Relaxed surfaces of ScAl3 (Pm-3m)

Miller indices refer to the conventional cell with roughly a = 4.1 Å. A slab's termination, or an adsorbate's site, needn't be the most stable one. Unless it was free, the lattice is the bulk crystal's, which may come from another functional.

A (111) slab (18 Al and 6 Sc atoms), relaxed in r2SCAN:
24
Lattice="5.7786 0 0 2.8893 5.0044 0 0 0 26.6955" pbc="T T F"
Al 2.889 0.026 7.307
Al 1.468 2.489 7.307
Al 4.311 2.489 7.307
Sc 0 0 7.479
Al 1.47 0.849 9.762
Al 4.309 0.849 9.762
Al 2.889 3.307 9.762
Sc 5.779 3.336 9.825
Sc 2.889 1.668 12.16
Al 5.779 1.667 12.164
Al 4.333 4.171 12.164
Al 7.224 4.171 12.164
Sc 0 0 14.535
Al 2.889 0.001 14.531
Al 1.446 2.502 14.531
Al 4.333 2.502 14.531
Al 1.419 0.82 16.933
Al 4.359 0.82 16.933
Sc 5.779 3.336 16.871
Al 2.889 3.365 16.933
Sc 2.889 1.668 19.216
Al 5.779 1.642 19.389
Al 4.311 4.184 19.389
Al 7.246 4.184 19.389

A (111) slab with Al8 beyond the crystal's formula (32 Al and 8 Sc atoms), relaxed in r2SCAN:
40
Lattice="5.7786 0 0 0 10.0088 0 0 0 24.3364" pbc="T T F"
Al 0 4.971 7.288
Al 0 9.999 7.304
Al 1.45 2.469 7.366
Al 4.329 2.469 7.366
Sc 2.889 5.023 7.436
Al 1.478 7.579 7.372
Al 4.3 7.579 7.372
Al 2.889 0.002 7.458
Al 0 1.637 9.706
Al 1.442 9.175 9.735
Al 4.337 9.175 9.735
Al 1.428 4.153 9.758
Al 4.35 4.153 9.758
Sc 0 6.646 9.821
Al 2.889 6.711 9.773
Sc 2.889 1.685 9.906
Al 1.438 0.818 12.175
Al 4.34 0.818 12.175
Sc 0 3.336 12.168
Al 2.889 3.336 12.168
Al 1.438 5.854 12.162
Al 4.34 5.854 12.162
Al 0 8.341 12.168
Sc 2.889 8.341 12.168
Sc 2.889 4.987 14.43
Sc 0 0.027 14.516
Al 1.428 2.52 14.579
Al 4.35 2.52 14.579
Al 0 5.035 14.63
Al 1.442 7.507 14.601
Al 4.337 7.507 14.601
Al 2.889 9.97 14.564
Sc 2.889 1.649 16.9
Al 2.889 6.671 16.879
Al 0 1.702 17.049
Al 1.45 4.203 16.97
Al 4.329 4.203 16.97
Al 0 6.683 17.032
Al 1.478 9.103 16.965
Al 4.3 9.103 16.965

A (111) slab with Al8 beyond the crystal's formula (20 Al and 4 Sc atoms), relaxed in r2SCAN:
24
Lattice="5.7786 0 0 2.8893 5.0044 0 0 0 26.6955" pbc="T T F"
Al 0 0 7.314
Al 2.889 0.037 7.408
Al 1.477 2.484 7.408
Al 4.302 2.484 7.408
Al 1.445 0.834 9.745
Al 4.333 0.834 9.745
Al 2.889 3.336 9.745
Sc 5.779 3.336 9.854
Al 5.779 1.654 12.149
Al 4.322 4.177 12.149
Al 7.235 4.177 12.149
Sc 2.889 1.668 12.185
Sc 0 0 14.51
Al 2.889 0.014 14.546
Al 1.457 2.495 14.546
Al 4.322 2.495 14.546
Sc 5.779 3.336 16.842
Al 1.444 0.834 16.951
Al 4.335 0.834 16.951
Al 2.889 3.337 16.951
Al 5.779 1.631 19.287
Al 4.302 4.189 19.287
Al 7.255 4.189 19.287
Al 2.889 1.668 19.381
